Relaxed point defects in ZrHfNi2Ge2 (P-4m2)

Each is one defect in a periodic cell, named by the atoms that it adds and removes. Nearby atoms may have rearranged, and its site needn't be the most stable one. Unless it was free, the lattice is the bulk crystal's, which may come from another functional.

Ni in place of one Hf atom (Ge16Hf7Ni17Zr8, charge +2, atomic moments summing to 3.5 μB), relaxed in r2SCAN:
48
Lattice="0 8.2557 -5.8378 8.2557 0 -5.8378 -8.2557 0 -5.8378" pbc="T T T"
Ge 4.123 8.248 -14.587
Ni 2.064 4.147 -13.14
Zr -0.002 0.006 -11.678
Ge -2.055 2.064 -11.675
Ge 2.065 2.062 -11.655
Zr -0.006 4.115 -11.677
Ge -2.063 6.189 -11.685
Ge 2.067 6.201 -11.683
Ni -4.123 2.065 -10.205
Ni -8.248 6.193 -10.214
Ni -4.135 6.192 -10.216
Ni 0.014 6.188 -10.218
Ni 4.113 6.188 -10.215
Ni 0.1 2.063 -10.127
Ni 4.027 2.052 -10.126
Hf -2.07 2.064 -8.765
Ni 2.064 2.061 -8.765
Ge -4.134 4.128 -8.759
Ge 0.009 4.12 -8.752
Ge 4.114 4.115 -8.753
Hf -6.192 6.2 -8.762
Hf -2.061 6.188 -8.766
Hf 6.188 6.19 -8.766
Ge 0.006 8.253 -8.764
Ge 4.12 8.253 -8.763
Ge 0.014 0.001 -8.748
Hf -6.193 2.064 -8.744
Hf 2.063 6.177 -8.749
Ni 2.07 0.121 -7.377
Ni 2.059 4.002 -7.374
Ni -2.069 0.005 -7.315
Ni -2.068 4.118 -7.31
Ni 6.195 4.12 -7.314
Ni 2.063 8.236 -7.304
Zr -4.126 0.002 -5.842
Zr -0.016 0.012 -5.841
Zr 4.148 0.012 -5.838
Ge -2.073 2.057 -5.838
Ge 2.063 2.057 -5.832
Zr -4.125 4.112 -5.836
Zr -0.015 4.122 -5.841
Zr 4.14 4.12 -5.844
Ge -2.068 6.189 -5.842
Ge 2.06 6.177 -5.843
Ni -0.006 2.064 -4.368
Hf -2.059 2.064 -2.925
Ge 0.005 4.128 -2.922
Ni -2.059 0.003 -1.476

Ni in place of one Hf atom (Ge16Hf7Ni17Zr8, charge +4, atomic moments summing to 3.4 μB), loosely relaxed in r2SCAN:
48
Lattice="0 8.2557 -5.8378 8.2557 0 -5.8378 -8.2557 0 -5.8378" pbc="T T T"
Ge -0.023 8.197 -14.613
Ni -2.057 8.254 -13.158
Ni -6.146 8.244 -13.149
Zr -4.087 4.135 -11.677
Zr 0.021 4.141 -11.708
Ge -6.138 6.218 -11.708
Ge -2.064 6.213 -11.707
Ge 2.118 6.16 -11.707
Zr 0.027 8.237 -11.676
Zr 4.167 8.247 -11.677
Ni -4.09 2.062 -10.222
Ni 0.189 2.063 -10.154
Ni -8.223 6.192 -10.227
Ni -4.115 6.222 -10.246
Ni 0.034 6.188 -10.228
Ni 4.141 6.159 -10.247
Ni 2.946 2.065 -9.404
Hf -6.168 2.063 -8.769
Hf -2.048 2.064 -8.807
Ge -0.021 4.183 -8.775
Hf -6.159 6.174 -8.781
Hf -2.05 6.207 -8.78
Hf 2.099 6.208 -8.781
Hf 6.204 6.176 -8.779
Ge -4.101 0.001 -8.75
Ge -4.101 4.126 -8.749
Ge 4.135 4.171 -8.722
Ge -4.121 8.209 -8.721
Ni 0.845 2.062 -7.885
Ni 2.114 0.118 -7.435
Ni 2.114 4.009 -7.433
Ni -6.146 4.136 -7.311
Ni -2.056 4.128 -7.32
Ni 6.213 4.089 -7.341
Ge -1.945 2.063 -5.953
Ge -6.233 2.062 -5.894
Ge 6.214 2.063 -5.9
Ge -2.065 6.168 -5.87
Zr 0.022 8.239 -5.869
Zr -4.109 0.135 -5.754
Ge 2.095 2.063 -5.789
Zr -4.109 3.988 -5.751
Zr 0.027 4.145 -5.839
Ni 0 2.062 -4.359
Hf -2.148 2.063 -3.033
Ge 0.012 0.016 -2.926
Ge 0.012 4.11 -2.927
Ni -2.043 0.037 -1.503

Ni in place of one Hf atom (Ge16Hf7Ni17Zr8, charge -2), loosely relaxed in r2SCAN:
48
Lattice="0 8.2557 -5.8378 8.2557 0 -5.8378 -8.2557 0 -5.8378" pbc="T T T"
Ge 0.01 8.196 -14.549
Ni -2.095 8.236 -13.141
Ge -2.057 2.063 -11.663
Zr 0.013 4.098 -11.685
Zr 4.104 4.114 -11.659
Ge -2.068 6.185 -11.678
Ge 2.06 6.215 -11.685
Ge 6.186 6.197 -11.679
Ge 2.079 2.064 -11.605
Ni -4.123 2.064 -10.19
Ni -0.004 2.058 -10.23
Ni -4.127 6.175 -10.218
Ni 0.01 6.192 -10.22
Ni 4.126 6.207 -10.219
Ge 4.08 0.043 -8.767
Hf 6.158 2.063 -8.751
Ge -8.254 4.132 -8.758
Ge -4.134 4.121 -8.761
Ge 4.079 4.081 -8.77
Hf -6.168 6.208 -8.763
Hf -2.08 6.198 -8.762
Hf 2.091 6.173 -8.755
Hf 6.174 6.184 -8.764
Ge 0.002 8.251 -8.756
Hf -6.196 2.064 -8.734
Hf -2.026 2.066 -8.719
Ge 0.007 4.179 -8.724
Ni 0.974 2.067 -8.05
Ni 2.058 0.016 -7.294
Ni -6.198 4.145 -7.322
Ni -2.097 4.147 -7.302
Ni 2.062 4.107 -7.294
Ni 6.204 4.131 -7.31
Ni 2.059 8.238 -7.32
Ni -2.05 8.251 -7.31
Zr 4.139 0.017 -5.859
Zr 4.136 4.112 -5.861
Zr -8.24 0.024 -5.845
Zr -4.151 0.011 -5.821
Zr -0.026 0.031 -5.844
Ge -2.102 2.065 -5.821
Ge 2.051 2.052 -5.835
Zr -0.023 4.097 -5.85
Ge 2.062 6.165 -5.847
Ni -4.107 2.061 -4.383
Ni 0.006 6.191 -4.382
Ni -0.008 2.064 -4.332
Ge 4.122 0.007 -2.925

Ni in place of one Hf atom (Ge16Hf7Ni17Zr8, charge +5, atomic moments summing to 1 μB), loosely relaxed in r2SCAN:
48
Lattice="0 8.2557 -5.8378 8.2557 0 -5.8378 -8.2557 0 -5.8378" pbc="T T T"
Ge -4.095 8.247 -14.59
Ge -0.017 8.2 -14.606
Ge 4.1 8.243 -14.565
Ni -2.033 8.231 -13.186
Zr 0.015 4.132 -11.711
Zr -4.098 4.151 -11.674
Ge 2.114 6.141 -11.689
Ge -6.141 6.237 -11.69
Ge -2.057 6.204 -11.712
Zr 0.034 8.233 -11.675
Zr 4.156 8.231 -11.674
Ni -4.075 2.062 -10.224
Ni 4.145 6.129 -10.243
Ni -8.216 6.2 -10.226
Ni 0.042 6.179 -10.227
Ni -4.11 6.252 -10.241
Ni 0.235 2.063 -10.143
Ni 2.761 2.06 -9.311
Hf -6.148 2.064 -8.767
Hf -2.031 2.064 -8.808
Ge -4.094 4.135 -8.753
Ge -0.015 4.181 -8.77
Hf -6.156 6.17 -8.765
Hf -2.04 6.225 -8.789
Hf 2.102 6.213 -8.766
Hf 6.214 6.157 -8.789
Ge 4.098 4.134 -8.728
Ni 0.774 2.063 -7.848
Ni 2.12 0.141 -7.446
Ni 2.119 3.987 -7.444
Ni 6.195 4.079 -7.361
Ni -6.136 0.004 -7.298
Ni -6.136 4.122 -7.298
Ni -2.033 4.151 -7.347
Ge -6.241 2.062 -5.871
Ge -1.95 2.063 -5.941
Ge 6.19 2.062 -5.911
Ge -2.057 6.178 -5.874
Zr 0.015 8.249 -5.872
Zr -4.055 0.133 -5.793
Ge 2.081 2.063 -5.796
Zr -4.055 3.992 -5.793
Zr 0.034 4.149 -5.838
Ni 0.031 2.063 -4.363
Hf -2.125 2.063 -3.06
Ge 0.022 0.025 -2.928
Ge 0.022 4.101 -2.928
Ni -2.061 0.046 -1.523

Ni in place of one Hf atom (Ge16Hf7Ni17Zr8, charge -1, atomic moments summing to 2.6 μB), loosely relaxed in r2SCAN:
48
Lattice="0 8.2557 -5.8378 8.2557 0 -5.8378 -8.2557 0 -5.8378" pbc="T T T"
Ge -0.02 8.224 -14.609
Ni -2.051 4.131 -13.139
Ni -2.096 8.25 -13.128
Ge -2.045 2.063 -11.659
Ge 2.065 2.063 -11.657
Zr 0.018 4.119 -11.684
Zr 4.092 4.129 -11.66
Ge -2.062 6.194 -11.671
Ge 2.061 6.214 -11.691
Zr -4.164 8.252 -11.659
Ni -4.107 2.062 -10.198
Ni 0.029 2.062 -10.201
Ni -4.124 6.172 -10.215
Ni 0.011 6.205 -10.22
Ni 4.132 6.208 -10.215
Ni 4.026 2.063 -10.139
Ge 4.123 0.005 -8.762
Ge -4.133 4.118 -8.76
Ge 4.122 4.121 -8.763
Ge -0.02 4.157 -8.771
Hf -6.174 6.199 -8.763
Hf -2.069 6.19 -8.754
Hf 2.082 6.182 -8.763
Hf 6.187 6.192 -8.753
Hf -2.032 2.063 -8.73
Hf 6.159 2.062 -8.731
Ni 0.979 2.063 -7.986
Ni 2.07 0.023 -7.336
Ni -6.196 4.137 -7.327
Ni -2.096 4.131 -7.29
Ni 2.07 4.102 -7.336
Ni -2.05 8.249 -7.3
Ni 2.059 8.244 -7.327
Zr -0.008 0.031 -5.857
Zr 4.136 0.002 -5.861
Zr -0.008 4.094 -5.857
Zr 4.136 4.123 -5.861
Ge 2.062 6.167 -5.855
Zr -8.238 0.007 -5.845
Ge -2.116 2.064 -5.801
Ge 2.074 2.063 -5.805
Ge -2.062 6.188 -5.833
Ni 0.011 6.175 -4.382
Ni -0.03 2.062 -4.337
Ge -0.002 0.001 -2.923
Ge 4.123 0.009 -2.922
Hf 2.056 2.063 -2.917
Ge -0.002 4.125 -2.924

Ni in place of one Zr atom (Ge16Hf8Ni17Zr7, charge +4, atomic moments summing to 3.5 μB), loosely relaxed in r2SCAN:
48
Lattice="0 8.2557 -5.8378 8.2557 0 -5.8378 -8.2557 0 -5.8378" pbc="T T T"
Ge -2.062 2.123 -11.702
Zr 0.034 4.156 -11.704
Ge -2.053 6.217 -11.693
Ge 2.103 6.195 -11.676
Ge 2.046 2.091 -11.644
Ge -6.209 6.165 -11.642
Ni -1.282 0 -10.744
Ni 0.048 1.939 -10.317
Ni -8.208 6.317 -10.315
Ni -4.117 2.076 -10.226
Ni -4.105 6.24 -10.242
Ni 0.059 6.19 -10.19
Ni 4.139 6.181 -10.225
Hf -2.038 2.075 -8.774
Hf 2.112 2.08 -8.759
Ge -4.118 4.112 -8.794
Ge 0.051 4.145 -8.786
Ge 4.138 4.145 -8.793
Hf -6.143 6.177 -8.759
Hf -2.041 6.179 -8.789
Hf 6.218 6.182 -8.772
Ge 0.06 0 -8.711
Hf -6.143 1.94 -8.681
Hf 2.112 6.318 -8.681
Ni -6.176 4.09 -7.355
Ni 2.08 4.167 -7.355
Ni -2.03 0.001 -7.31
Ni 2.112 0.001 -7.329
Ni -2.027 4.123 -7.343
Ni 6.23 4.132 -7.344
Zr -4.238 0 -6.004
Zr 4.164 0.002 -5.894
Ge -2.053 2.041 -5.856
Zr -4.115 4.105 -5.868
Zr 0.034 4.102 -5.866
Zr 4.143 4.152 -5.867
Ge -2.063 6.131 -5.862
Zr 0.036 0.001 -5.836
Ge 2.103 2.065 -5.838
Ni -4.106 2.016 -4.405
Ni 0.059 2.067 -4.352
Ge -4.104 0 -2.995
Ge 4.217 0 -3.023
Hf -2.042 2.079 -2.953
Ge -0.013 0.001 -2.938
Ge 0.051 4.108 -2.947
Ni -1.835 0.001 -1.401
Ni 0.76 0.002 -0.572

Ni in place of one Zr atom (Ge16Hf8Ni17Zr7, charge -2), loosely relaxed in r2SCAN:
48
Lattice="0 8.2557 -5.8378 8.2557 0 -5.8378 -8.2557 0 -5.8378" pbc="T T T"
Hf -2.075 6.234 -14.605
Ge 0.01 8.221 -14.587
Ge 4.142 8.254 -14.58
Zr -4.131 4.14 -11.667
Zr 0.024 4.111 -11.662
Ge -2.06 6.193 -11.67
Ge 2.06 6.196 -11.684
Ge 6.166 6.209 -11.69
Ge -6.243 6.256 -11.675
Ni -1.013 0.023 -10.924
Ni -4.15 2.082 -10.189
Ni 0.013 2.073 -10.215
Ni 4.14 2.064 -10.192
Ni -4.115 6.193 -10.193
Ni 0.002 6.188 -10.215
Ni 4.11 6.175 -10.193
Ni 8.245 6.187 -10.215
Hf -2.067 2.02 -8.782
Hf 2.065 2.087 -8.79
Ge -0.009 4.112 -8.762
Ge 8.243 4.142 -8.766
Hf -6.188 6.181 -8.789
Hf -2.038 6.198 -8.761
Ge -4.163 0.004 -8.728
Ge -4.123 4.127 -8.75
Ge 4.136 4.128 -8.748
Hf 2.042 6.206 -8.733
Ni -2.078 0.002 -7.271
Ni 2.078 0.006 -7.319
Ni -6.193 4.14 -7.319
Ni -2.058 4.12 -7.319
Ni 2.071 4.121 -7.315
Ni 6.206 4.137 -7.313
Ni -2.071 8.246 -7.297
Ni 2.073 8.255 -7.328
Ge 6.148 2.036 -5.889
Zr -4.157 0.001 -5.828
Zr -0.006 0.002 -5.829
Zr 4.132 0.004 -5.794
Ge -6.241 2 -5.846
Ge -2.061 2.067 -5.839
Ge 2.059 2.066 -5.843
Zr -4.132 4.117 -5.837
Zr 0.015 4.146 -5.846
Ni 0 2.073 -4.383
Hf -2.039 2.051 -2.929
Hf 2.04 2.053 -2.898
Ge -0.001 0.006 -2.83

Ni in place of one Zr atom (Ge16Hf8Ni17Zr7, charge +5, atomic moments summing to 1 μB), loosely relaxed in r2SCAN:
48
Lattice="0 8.2557 -5.8378 8.2557 0 -5.8378 -8.2557 0 -5.8378" pbc="T T T"
Hf -2.044 6.17 -14.583
Zr -4.102 4.132 -11.686
Zr 0.023 4.154 -11.684
Ge -2.064 6.217 -11.678
Ge 2.082 6.192 -11.665
Ge 2.072 2.133 -11.632
Ni -1.202 0 -10.819
Ni 0.052 1.932 -10.316
Ni -8.199 6.33 -10.324
Ni -4.133 2.045 -10.194
Ni -4.117 6.217 -10.228
Ni 0.037 6.2 -10.196
Ni 4.126 6.211 -10.196
Ge 4.288 8.254 -8.891
Hf 2.113 2.084 -8.757
Ge -8.206 4.103 -8.771
Ge -4.124 4.111 -8.778
Ge 0.048 4.149 -8.772
Ge 4.136 4.144 -8.777
Hf -6.147 6.177 -8.758
Hf -2.049 6.173 -8.779
Ge -0.057 8.254 -8.839
Ge 0.001 0.001 -8.733
Hf -6.193 1.982 -8.67
Hf -2.05 2.088 -8.744
Hf 2.063 6.267 -8.683
Ni -2.103 0.001 -7.307
Ni 2.096 0.002 -7.345
Ni -6.184 4.104 -7.338
Ni -2.03 4.134 -7.331
Ni 6.23 4.12 -7.332
Ni 2.073 4.157 -7.335
Zr -4.254 0.006 -5.915
Zr 0.018 0.001 -5.871
Zr 4.13 0.003 -5.906
Ge -2.063 2.04 -5.841
Ge 2.083 2.068 -5.825
Ge 6.172 2.092 -5.845
Zr -4.106 4.125 -5.847
Zr 0.018 4.105 -5.847
Ge 2.071 6.121 -5.795
Ge -2.086 6.161 -5.845
Ni -4.113 2.04 -4.386
Ni 0.04 2.056 -4.357
Ge -4.105 0 -2.987
Hf -2.046 2.081 -2.942
Ni -1.846 0 -1.419
Ni 1.182 0.001 -0.878

Ni in place of one Zr atom (Ge16Hf8Ni17Zr7, charge +3, atomic moments summing to 0.9 μB), loosely relaxed in r2SCAN:
48
Lattice="0 8.2557 -5.8378 8.2557 0 -5.8378 -8.2557 0 -5.8378" pbc="T T T"
Ni -0.017 6.352 -16.15
Ge -0.026 4.156 -14.592
Hf 2.061 6.201 -14.588
Ge -0.024 8.253 -14.595
Ni 2.026 4.139 -13.147
Ni 2.065 8.254 -13.138
Ge 2.046 2.075 -11.658
Zr -0.028 4.132 -11.669
Zr 4.103 4.128 -11.659
Ge -2.088 6.201 -11.654
Ge 2.04 6.199 -11.654
Zr -4.161 8.255 -11.662
Ge -2.113 2.087 -11.649
Ge 6.162 6.189 -11.647
Ni -0.034 1.901 -10.316
Ni -4.172 2.049 -10.166
Ni 4.114 2.05 -10.176
Ni -4.132 6.209 -10.171
Ni -0.024 6.174 -10.172
Ni 4.092 6.206 -10.17
Hf 2.057 2.047 -8.752
Ge -0.022 4.098 -8.756
Ge 4.128 0 -8.734
Hf -6.229 2.076 -8.722
Hf -2.107 2.062 -8.749
Hf 6.17 2.088 -8.721
Ge -4.153 4.131 -8.741
Ge 4.101 4.128 -8.739
Hf -2.077 6.175 -8.719
Hf 2.034 6.176 -8.722
Hf 6.152 6.205 -8.749
Ni -2.108 0.004 -7.307
Ni -2.074 4.123 -7.299
Ni 2.024 4.108 -7.314
Ni 6.182 4.146 -7.305
Ni 6.323 0.011 -7.167
Ni 1.865 8.246 -7.162
Ni 8.224 0 -5.854
Zr -0.021 0.001 -5.825
Zr 4.117 0.004 -5.816
Ge -2.089 2.06 -5.816
Ge 2.039 2.057 -5.816
Zr -0.021 4.126 -5.832
Zr 4.104 4.129 -5.821
Ge 2.066 6.161 -5.818
Ni -0.027 2.083 -4.334
Ge -0.031 0 -2.902
Ge 4.088 0.002 -2.898

Ni in place of one Zr atom (Ge16Hf8Ni17Zr7, charge -1, atomic moments summing to 2.7 μB), loosely relaxed in r2SCAN:
48
Lattice="0 8.2557 -5.8378 8.2557 0 -5.8378 -8.2557 0 -5.8378" pbc="T T T"
Ni 0.011 6.224 -16.067
Ge -0.001 4.152 -14.61
Zr 0.019 4.118 -11.681
Zr 4.125 4.131 -11.671
Ge -2.064 6.194 -11.681
Ge 2.061 6.201 -11.678
Ni -1.068 0.001 -10.908
Ni 0.01 2.032 -10.229
Ni -4.159 2.064 -10.182
Ni 4.141 2.068 -10.194
Ni -4.114 6.188 -10.194
Ni -0.003 6.183 -10.22
Ni 4.096 6.191 -10.181
Hf -2.068 2.031 -8.779
Hf 2.074 2.064 -8.778
Ge -4.124 4.124 -8.752
Ge -0.001 4.106 -8.772
Ge 4.131 4.134 -8.752
Hf -6.181 6.193 -8.778
Hf -2.044 6.2 -8.765
Hf 6.188 6.226 -8.779
Ge 0.017 0.001 -8.736
Ge 4.152 0.001 -8.737
Hf 2.028 6.192 -8.737
Ni -2.089 0.001 -7.285
Ni 2.084 0 -7.309
Ni -6.188 4.143 -7.32
Ni -2.051 4.114 -7.329
Ni 2.068 4.114 -7.32
Ni 6.205 4.142 -7.33
Ge 6.184 2.082 -5.852
Ge -2.072 6.175 -5.852
Zr -4.156 0 -5.811
Zr -0.007 0 -5.836
Zr 4.156 0 -5.813
Ge -6.205 2.048 -5.842
Ge -2.064 2.064 -5.844
Ge 2.06 2.056 -5.84
Zr 0.019 4.139 -5.843
Zr 4.125 4.125 -5.834
Ge 2.05 6.209 -5.842
Ni -0.003 2.073 -4.383
Ge -0.001 0.001 -2.889
Ge 4.076 0.001 -2.881
Hf -2.045 2.057 -2.928
Hf 2.028 2.065 -2.9
Ni -2.025 0 -1.466
Ni 1.949 0.001 -1.401

Ni in place of one Ge atom (Ge15Hf8Ni17Zr8, charge +2, atomic moments summing to 3 μB), loosely relaxed in r2SCAN:
48
Lattice="0 8.2557 -5.8378 8.2557 0 -5.8378 -8.2557 0 -5.8378" pbc="T T T"
Ni 0.001 6.201 -16.048
Ge -0.001 8.243 -14.593
Ni 2.065 8.247 -13.159
Ni -2.07 8.25 -13.148
Zr 0.011 0.03 -11.682
Ni 2.067 2.059 -11.656
Zr 0.005 4.101 -11.682
Ge -6.19 6.198 -11.673
Ge -2.063 6.19 -11.678
Ge 2.065 6.182 -11.674
Ni -0.027 2.065 -10.182
Ni 4.158 2.061 -10.18
Ni -4.126 6.2 -10.21
Ni 0 6.181 -10.21
Ni 4.13 6.179 -10.211
Hf -2.081 2.062 -8.753
Hf 2.065 2.064 -8.774
Ge -4.11 4.117 -8.772
Ge -0.002 4.138 -8.754
Ge 4.131 4.136 -8.755
Hf -6.191 6.191 -8.757
Hf -2.063 6.191 -8.766
Hf 2.065 6.187 -8.76
Hf 6.193 6.191 -8.766
Ge -4.124 8.242 -8.755
Ni -6.193 4.135 -7.351
Ni 2.066 8.243 -7.353
Ni -2.071 4.13 -7.31
Ni 2.065 4.133 -7.321
Ni 6.199 4.131 -7.31
Ni -2.054 8.249 -7.309
Ge 2.064 2.062 -5.86
Zr -4.135 0.028 -5.845
Zr 0.006 0.003 -5.845
Zr 4.124 0.002 -5.845
Ge -2.051 2.062 -5.842
Ge 6.18 2.062 -5.842
Zr -4.136 4.095 -5.844
Zr 0.006 4.122 -5.846
Zr 4.123 4.123 -5.846
Ge -2.063 6.189 -5.84
Ni 0.007 2.062 -4.377
Ni 4.123 2.062 -4.378
Hf 2.065 2.062 -2.962
Ge -0.015 0.005 -2.934
Ge 4.146 0.005 -2.935
Hf -2.043 2.062 -2.913
Ge -0.017 4.118 -2.935

Ni in place of one Ge atom (Ge15Hf8Ni17Zr8, charge +3, atomic moments summing to 0.9 μB), relaxed in r2SCAN:
48
Lattice="0 8.2557 -5.8378 8.2557 0 -5.8378 -8.2557 0 -5.8378" pbc="T T T"
Ni 0.003 6.176 -16.037
Hf 2.065 6.145 -14.559
Ge 0.031 8.221 -14.611
Ni -2.051 8.255 -13.165
Ni 2.065 8.24 -13.145
Ni 2.067 2.061 -11.662
Zr -0.041 4.164 -11.677
Ge -2.063 6.19 -11.679
Zr -4.088 8.22 -11.679
Ge -6.19 6.197 -11.641
Ge 2.065 6.183 -11.642
Ni -4.114 2.062 -10.222
Ni 0.032 2.062 -10.219
Ni 4.1 2.062 -10.215
Ni -4.128 6.177 -10.199
Ni 0.003 6.204 -10.198
Ni 4.127 6.203 -10.199
Ge -4.095 0.028 -8.771
Hf -2.03 2.061 -8.794
Ge -4.096 4.096 -8.771
Ge 0.031 4.159 -8.774
Ge 4.1 4.158 -8.773
Hf -2.063 6.191 -8.762
Hf 6.192 6.191 -8.762
Ge -4.156 8.221 -8.774
Hf 2.064 2.063 -8.701
Hf 2.065 6.234 -8.722
Ni -6.191 0.047 -7.299
Ni -6.191 4.074 -7.296
Ni -2.051 4.125 -7.329
Ni 2.065 4.14 -7.307
Ni 6.181 4.125 -7.329
Ni -2.075 8.254 -7.328
Ge -2.065 2.062 -5.881
Ge 6.194 2.063 -5.88
Zr 0.007 0.006 -5.844
Zr 4.122 0.006 -5.844
Ge 2.065 2.063 -5.843
Zr 0.007 4.118 -5.845
Zr 4.122 4.118 -5.845
Zr -4.087 4.162 -5.84
Ge -2.063 6.19 -5.842
Zr -0.039 8.218 -5.841
Ni -0.012 2.062 -4.385
Hf -2.094 2.061 -2.955
Hf 2.063 2.062 -3.001
Ge -0.03 0.027 -2.933
Ge -0.03 4.097 -2.933

Ni in place of one Ge atom (Ge15Hf8Ni17Zr8, charge +1, atomic moments summing to 2.4 μB), loosely relaxed in r2SCAN:
48
Lattice="0 8.2557 -5.8378 8.2557 0 -5.8378 -8.2557 0 -5.8378" pbc="T T T"
Ni 0.002 6.192 -16.046
Hf 2.065 6.187 -14.589
Ge -0.002 8.245 -14.606
Ni 2.065 8.248 -13.159
Ni -2.07 8.251 -13.149
Zr 0.002 0.023 -11.673
Zr -0.001 4.104 -11.672
Ge -6.191 6.197 -11.669
Ge -2.063 6.19 -11.677
Ge 2.065 6.182 -11.671
Ni 2.066 2.059 -11.643
Ni -0.033 2.063 -10.175
Ni 4.164 2.062 -10.174
Ni -4.128 6.192 -10.207
Ni 0.002 6.189 -10.208
Ni 4.128 6.187 -10.208
Hf -2.082 2.062 -8.75
Hf 2.065 2.063 -8.776
Ge -4.115 4.114 -8.775
Ge -0.002 4.137 -8.767
Ge 4.133 4.135 -8.768
Hf -2.063 6.19 -8.763
Hf 2.065 6.192 -8.753
Hf 6.192 6.191 -8.763
Ge -4.124 8.245 -8.768
Ni -6.192 4.128 -7.348
Ni -2.071 4.128 -7.312
Ni 2.065 4.132 -7.321
Ni 6.2 4.129 -7.312
Ni 2.065 8.25 -7.348
Ni -2.054 8.251 -7.311
Ge 2.064 2.062 -5.859
Zr -4.128 0.024 -5.836
Zr 0.001 0.002 -5.85
Zr 4.128 0.002 -5.85
Ge -2.053 2.063 -5.843
Ge 6.182 2.063 -5.843
Zr -4.128 4.101 -5.836
Zr 0.001 4.122 -5.85
Zr 4.128 4.123 -5.85
Ge -2.063 6.19 -5.839
Ni 0.007 2.062 -4.382
Ni 4.123 2.062 -4.382
Hf 2.065 2.061 -2.971
Ge -0.01 0.01 -2.937
Ge 4.141 0.01 -2.938
Hf -2.043 2.062 -2.911
Ge -0.012 4.115 -2.937

Ge in place of one Zr atom (Ge17Hf8Ni16Zr7, charge +4), loosely relaxed in r2SCAN:
48
Lattice="0 8.2557 -5.8378 8.2557 0 -5.8378 -8.2557 0 -5.8378" pbc="T T T"
Hf 2.037 6.2 -14.589
Ge -0.022 8.244 -14.58
Ge 4.111 8.233 -14.588
Ni 2.006 4.13 -13.153
Ge 2.055 2.067 -11.675
Zr -4.138 4.114 -11.651
Zr 4.086 4.117 -11.65
Ge 6.12 6.131 -11.657
Ge -2.094 6.195 -11.676
Ge 2.045 6.197 -11.675
Zr -0.029 8.252 -11.68
Ge -0.041 0.195 -11.551
Zr -0.025 4.168 -11.635
Ni 8.235 6.364 -10.336
Ni -4.148 2.032 -10.168
Ni -0.023 2.042 -10.207
Ni 4.099 2.036 -10.169
Ni -4.149 6.204 -10.179
Ni -0.025 6.204 -10.187
Ni 4.101 6.207 -10.177
Hf 6.174 6.198 -8.752
Ge 4.106 8.232 -8.752
Ge -0.019 8.255 -8.793
Hf 6.162 2.049 -8.74
Hf -2.097 2.093 -8.72
Hf 2.051 2.094 -8.72
Ge -4.17 4.12 -8.734
Ge -0.024 4.117 -8.736
Ge 4.12 4.123 -8.735
Ge 8.234 4.106 -8.743
Hf -2.075 6.154 -8.747
Hf 2.022 6.155 -8.745
Ni -2.111 0.002 -7.314
Ni 2.056 0.003 -7.313
Ni -2.096 4.127 -7.29
Ni 2.048 4.127 -7.29
Ni 6.201 4.13 -7.316
Ni -1.908 8.228 -7.185
Ni 1.848 8.226 -7.174
Zr -4.159 0.005 -5.828
Zr 4.106 0.003 -5.834
Ge -2.091 2.059 -5.815
Ge 2.039 2.057 -5.814
Ge 6.153 2.069 -5.837
Zr -0.024 4.119 -5.85
Ge 2.093 6.13 -5.822
Ni -0.025 2.058 -4.346
Hf 2.042 2.046 -2.897
